Relaxed structures: R-3c LaAlO3(11-20) on I-42d CuGaS2(110)

2 cells of LaAlO3(11-20) on 2 of CuGaS2(110), with [2-201] along [1-10]; the film is strained by −0.7% and −2.0% in the plane and +0.7% along its normal. The learned potential PET-MAD placed the film on the substrate, for up to three pairs of terminations. DFT then relaxed up to 6 Å on each side of the interface, with the rest of the substrate held and the rest of the film rigid, and the same atoms of each slab alone.

The strained slab of R-3c LaAlO3(11-20) alone (28 Al, 28 La and 84 O atoms), relaxed in r2SCAN+rVV10:
140
Lattice="4.3727 6.0972 0 -8.5019 6.0972 0 0 0 32" pbc="T T F"
O 0.983 3.936 6.864
O -3.268 6.985 6.864
O 1.562 8.081 6.864
O -2.689 11.13 6.864
La -0.913 2.96 7.794
O -3.038 4.484 7.772
La -5.164 6.009 7.794
La 1.273 6.009 7.847
O -7.289 7.533 7.771
La -2.978 9.058 7.847
O -0.853 7.534 7.909
O -5.104 10.582 7.91
Al -3.954 2.855 7.976
Al 2.127 3.065 7.976
Al -8.205 5.904 7.976
Al -2.124 6.114 7.976
O -0.983 0.767 9.031
O -5.234 3.815 9.031
O -0.843 5.155 9.031
O -5.094 8.204 9.031
O -3.138 2.324 9.469
O 1.31 3.595 9.469
O -7.388 5.373 9.469
O -2.941 6.643 9.469
O 1.274 6.008 10.478
O -2.977 9.057 10.477
La -3.039 4.484 10.627
Al 0.194 4.484 10.602
La -7.29 7.533 10.627
Al -4.057 7.533 10.602
La -0.853 7.533 10.605
Al 2.352 7.534 10.602
La -5.104 10.582 10.605
Al -1.899 10.582 10.602
O -0.914 2.961 10.706
O -5.165 6.009 10.707
O -0.881 5.343 11.888
O 3.427 6.675 11.888
O -5.132 8.392 11.888
O -0.824 9.724 11.888
O 1.248 3.839 12.028
O -3.003 6.888 12.028
O 1.297 8.178 12.027
O -2.954 11.226 12.027
O -3.039 4.484 13.159
O -7.29 7.532 13.159
La -0.913 2.962 13.302
La -5.164 6.011 13.302
Al -1.946 6.008 13.306
La 1.273 6.01 13.312
Al -6.197 9.057 13.306
La -2.978 9.059 13.312
Al 0.241 9.057 13.306
Al -4.01 12.105 13.306
O -0.854 7.533 13.45
O -5.104 10.582 13.45
O -2.974 2.251 14.602
O 1.15 3.669 14.604
O -7.225 5.299 14.602
O -3.101 6.718 14.604
O -0.847 0.728 14.703
O -5.098 3.776 14.703
O -0.976 5.193 14.701
O -5.227 8.241 14.701
O 1.273 6.008 15.853
O -2.978 9.057 15.853
La -3.039 4.486 16.006
Al 0.18 4.484 16
La -7.29 7.534 16.006
Al -4.071 7.532 16
La -0.853 7.535 15.995
Al 2.366 7.533 16
La -5.103 10.583 15.995
Al -1.885 10.581 16
O -0.914 2.96 16.144
O -5.165 6.009 16.144
O 1.337 3.775 17.296
O -2.914 6.824 17.296
O 1.211 8.242 17.298
O -3.04 11.291 17.298
O -0.786 5.301 17.397
O 3.335 6.717 17.395
O -5.037 8.349 17.397
O -0.915 9.766 17.395
O -3.039 4.484 18.547
O -7.29 7.532 18.547
La -0.913 2.962 18.689
La -5.164 6.011 18.689
Al -1.946 6.008 18.694
La 1.273 6.01 18.7
Al -6.197 9.057 18.694
La -2.978 9.059 18.7
Al 0.241 9.057 18.694
Al -4.01 12.105 18.694
O -0.854 7.533 18.838
O -5.104 10.582 18.838
O -0.937 0.787 19.966
O -5.188 3.836 19.966
O -0.888 5.131 19.965
O -5.138 8.18 19.965
O -3.065 2.289 20.094
O 1.24 3.63 20.096
O -7.316 5.338 20.094
O -3.011 6.679 20.096
O 1.274 6.008 21.28
O -2.977 9.057 21.28
Al -1.996 1.436 21.388
Al -6.247 4.484 21.388
La -3.038 4.486 21.38
Al 0.171 4.484 21.388
La -7.289 7.535 21.38
Al -4.08 7.532 21.388
La -0.852 7.535 21.359
La -5.103 10.584 21.359
O -0.911 2.96 21.499
O -5.162 6.008 21.499
O -0.946 5.37 22.522
O 3.492 6.646 22.522
O -5.197 8.418 22.522
O -0.758 9.694 22.522
O 1.208 3.813 22.944
O -3.043 6.861 22.944
O 1.341 8.206 22.944
O -2.91 11.254 22.944
Al -1.767 5.903 24.014
Al 4.315 6.113 24.015
Al -6.018 8.952 24.014
Al 0.065 9.161 24.015
La -0.913 2.961 24.128
O -3.04 4.484 24.085
La -5.164 6.01 24.128
O -7.291 7.533 24.085
La 1.275 6.009 24.183
O -0.85 7.531 24.229
La -2.976 9.058 24.183
O -5.101 10.579 24.229
O -1.213 0.896 25.127
O -5.464 3.945 25.127
O -0.614 5.024 25.127
O -4.865 8.072 25.127
